Relaxed structures from a DFT study of these cases:
- rutile TiO2 with 1 Ga for Ti and 1 interstitial H in 8 formula units; lowest arrangement found, stress-free
- anatase TiO2 with 1 Ga for Ti and 1 interstitial H in 8 formula units; lowest arrangement found, stress-free

They can include metastable forms, forms that only their symmetry keeps from distorting, and reference structures, such as a clean host or a free molecule. Many lattices were held, and may come from another functional. Learned potentials proposed many of the starting structures, and made any amorphous part.

A crystal, started in the rutile structure (GaTi7HO16), loosely relaxed in PBEsol with the lattice free:
{"group": "Cm", "cell": {"a": 9.081, "b": 11.832, "c": 6.466, "beta": 133.91}, "sites": [["Ga", "2a", 0.2627, 0.5, 0.0324], ["H", "2a", 0.4769, 0, 0.5442], ["O", "2a", 0.0535, 0.5, 0.3357], ["O", "2a", 0.0616, 0, 0.3303], ["O", "2a", 0.4461, 0.5, 0.6951], ["O", "2a", 0.4567, 0, 0.6773], ["O", "4b", 0.0538, 0.251, 0.3223], ["O", "4b", 0.2406, 0.1245, 0.1934], ["O", "4b", 0.2412, 0.3726, 0.2014], ["O", "4b", 0.2622, 0.1233, 0.8208], ["O", "4b", 0.2636, 0.3721, 0.8264], ["O", "4b", 0.4445, 0.2493, 0.6949], ["Ti", "2a", 0.2538, 0, 0.994], ["Ti", "4b", 0.2305, 0.1316, 0.4894], ["Ti", "4b", 0.2371, 0.2531, 0.0116], ["Ti", "4b", 0.2564, 0.3766, 0.5301]]}

A crystal, started in the rutile structure (1 Ga, 1 H, 16 O and 7 Ti atoms), loosely relaxed in PBEsol with the lattice free:
25
Lattice="4.7087 4.5711 -0.0022 4.6343 -4.4971 -0.001 -4.6694 -0.0362 -5.8996" pbc="T T T"
O 3.207 -1.323 -5.88
O -3.12 1.16 -5.882
Ti 2.358 -2.382 -4.506
O 0.876 -0.984 -4.448
O -0.806 0.904 -4.436
O 3.827 0.96 -4.436
O 0.895 3.568 -4.428
Ti 2.263 2.219 -4.315
O 1.469 -3.222 -2.974
O 3.198 -1.342 -2.958
Ti -0.03 -0.122 -2.971
O 1.484 1.28 -2.968
O 3.257 3.208 -2.982
Ti 4.594 -0.029 -2.943
Ti 2.286 -2.315 -1.594
O 3.788 -3.575 -1.473
O 0.854 -0.977 -1.478
O 5.553 -0.935 -1.486
O 3.882 0.934 -1.482
Ga 2.384 2.222 -1.475
O 3.113 -1.152 -0.016
H 2.509 -0.35 -0.015
Ti 4.881 0.036 -0.035
Ti 9.242 0.029 -0.008
O 6.225 1.366 -0.008

A crystal, started in the rutile structure (1 Ga, 1 H, 16 O and 7 Ti atoms), loosely relaxed in PBEsol with the lattice free:
25
Lattice="4.5134 4.6373 -0.0011 4.5673 -4.6915 -0.0002 -4.5395 0.0277 -5.9131" pbc="T T T"
O -1.293 -1.426 -5.866
O 1.295 1.471 -5.878
Ti -0.084 4.541 -5.901
Ti 2.327 2.434 -4.458
Ti 2.231 -2.576 -4.402
O 1.112 -0.78 -4.433
H 1.919 -0.187 -4.437
O -0.94 0.833 -4.421
O 3.499 0.787 -4.44
O 0.897 3.808 -4.436
O 1.305 -3.226 -2.976
O 3.209 -1.503 -2.973
Ti 4.413 -0.093 -2.976
O 3.191 3.19 -2.957
O 1.309 1.48 -2.946
Ti -0.03 0.093 -2.831
O 3.616 -3.822 -1.453
Ga 2.251 -2.331 -1.468
O 0.906 -0.85 -1.472
O 5.455 -0.884 -1.475
O 3.576 0.85 -1.497
Ti 2.149 2.384 -1.477
Ti 4.509 0.111 -0.082
O 5.862 -3.232 -0.003
O 3.173 3.143 -0.006

A crystal, started in the rutile structure (1 Ga, 1 H, 16 O and 7 Ti atoms), loosely relaxed in PBEsol with the lattice free:
25
Lattice="4.5694 4.6988 0.002 4.5089 -4.6381 0.0013 -4.5414 -0.0308 -5.9084" pbc="T T T"
O 1.186 -3.122 -5.897
H -0.424 -2.181 -5.868
O -1.217 -1.571 -5.891
Ti -0.048 0.201 -5.89
O 1.306 1.514 -5.905
O -1.38 3.163 -5.904
Ga -0.009 4.618 -5.903
Ti 2.186 -2.291 -4.475
O 0.881 -0.83 -4.427
O -0.993 0.86 -4.426
O 3.543 0.888 -4.405
O 0.944 3.787 -4.412
Ti 2.135 2.341 -4.33
O 1.256 -3.202 -2.972
O 3.134 -1.456 -2.961
Ti 4.373 0.039 -2.977
Ti -0.037 -0.106 -2.907
O 1.291 1.474 -2.927
O 3.171 3.212 -2.935
Ti 2.184 -2.428 -1.582
O 3.521 -3.778 -1.495
O 0.925 -0.884 -1.486
O 5.415 -0.798 -1.468
O 3.541 0.883 -1.467
Ti 2.143 2.449 -1.442

A crystal, started in the rutile structure (1 Ga, 1 H, 16 O and 7 Ti atoms), relaxed in PBEsol with the lattice free:
25
Lattice="4.6977 4.5751 0.0063 4.6353 -4.5131 -0.0025 -4.669 -0.0367 -5.9009" pbc="T T T"
Ti 2.354 2.161 -4.552
O 0.788 -0.963 -4.455
O -0.906 0.898 -4.461
O 3.796 0.928 -4.46
O 0.861 3.567 -4.46
Ga 2.27 -2.282 -4.441
Ti -0.093 -0.131 -3.017
Ti 4.661 -0.033 -2.997
O 1.425 1.303 -3.009
O 3.169 3.175 -2.984
O 1.389 -3.259 -2.948
O 3.179 -1.334 -2.948
Ti 2.344 -2.348 -1.606
Ti 2.234 2.193 -1.641
O 3.764 -3.626 -1.501
O 0.829 -0.98 -1.513
O 5.481 -0.937 -1.494
O 3.755 0.954 -1.487
Ti 0.18 0.012 -0.06
O 1.474 1.328 -0.051
O 3.135 -1.356 -0.038
O 7.739 -1.153 -0.031
H 7.129 -0.364 -0.032
Ti 4.522 0.014 -0.029
O 6.154 1.265 -0.03

A crystal, started in the rutile structure (1 Ga, 1 H, 16 O and 7 Ti atoms), relaxed in r2SCAN+rVV10 with the lattice free:
25
Lattice="4.6861 4.5692 0.0061 4.6246 -4.5081 -0.0017 -4.6582 -0.0355 -5.9172" pbc="T T T"
Ti 2.347 2.18 -4.562
O 0.795 -0.959 -4.472
O -0.903 0.902 -4.475
O 3.785 0.927 -4.478
O 0.861 3.564 -4.474
Ga 2.262 -2.286 -4.449
O 1.387 -3.252 -2.966
O 3.167 -1.334 -2.964
Ti -0.082 -0.122 -3.021
Ti 4.617 -0.048 -2.997
O 1.426 1.302 -3.016
O 3.166 3.173 -2.996
Ti 2.31 -2.364 -1.608
Ti 2.23 2.194 -1.641
O 3.753 -3.621 -1.508
O 0.829 -0.976 -1.517
O 5.473 -0.935 -1.502
O 3.748 0.953 -1.495
Ti 0.178 0.02 -0.051
O 3.132 -1.35 -0.04
O 7.73 -1.166 -0.028
H 7.13 -0.39 -0.028
Ti 4.51 0.011 -0.018
O 1.473 1.328 -0.049
O 6.133 1.279 -0.035

A crystal, started in the rutile structure (1 Ga, 1 H, 16 O and 7 Ti atoms), relaxed in LDA with the lattice free:
25
Lattice="4.6633 4.5124 0.0042 4.6033 -4.4533 -0.0009 -4.6354 -0.0327 -5.8553" pbc="T T T"
Ti 2.332 2.149 -4.505
Ga 2.258 -2.248 -4.408
O 0.775 -0.967 -4.425
O -0.888 0.904 -4.427
O 3.783 0.925 -4.432
O 0.843 3.493 -4.428
Ti -0.087 -0.111 -2.989
Ti 4.619 -0.022 -2.968
O 1.426 1.264 -2.988
O 3.136 3.141 -2.968
O 1.392 -3.232 -2.932
O 3.146 -1.303 -2.93
Ti 2.319 -2.31 -1.588
Ti 2.221 2.165 -1.616
O 3.751 -3.568 -1.49
O 0.812 -0.991 -1.503
O 5.432 -0.945 -1.482
O 3.743 0.954 -1.479
Ti 0.169 0.003 -0.053
O 3.1 -1.327 -0.042
O 7.669 -1.119 -0.036
H 7.064 -0.315 -0.036
Ti 4.502 0.005 -0.022
O 6.131 1.212 -0.034
O 1.479 1.292 -0.048
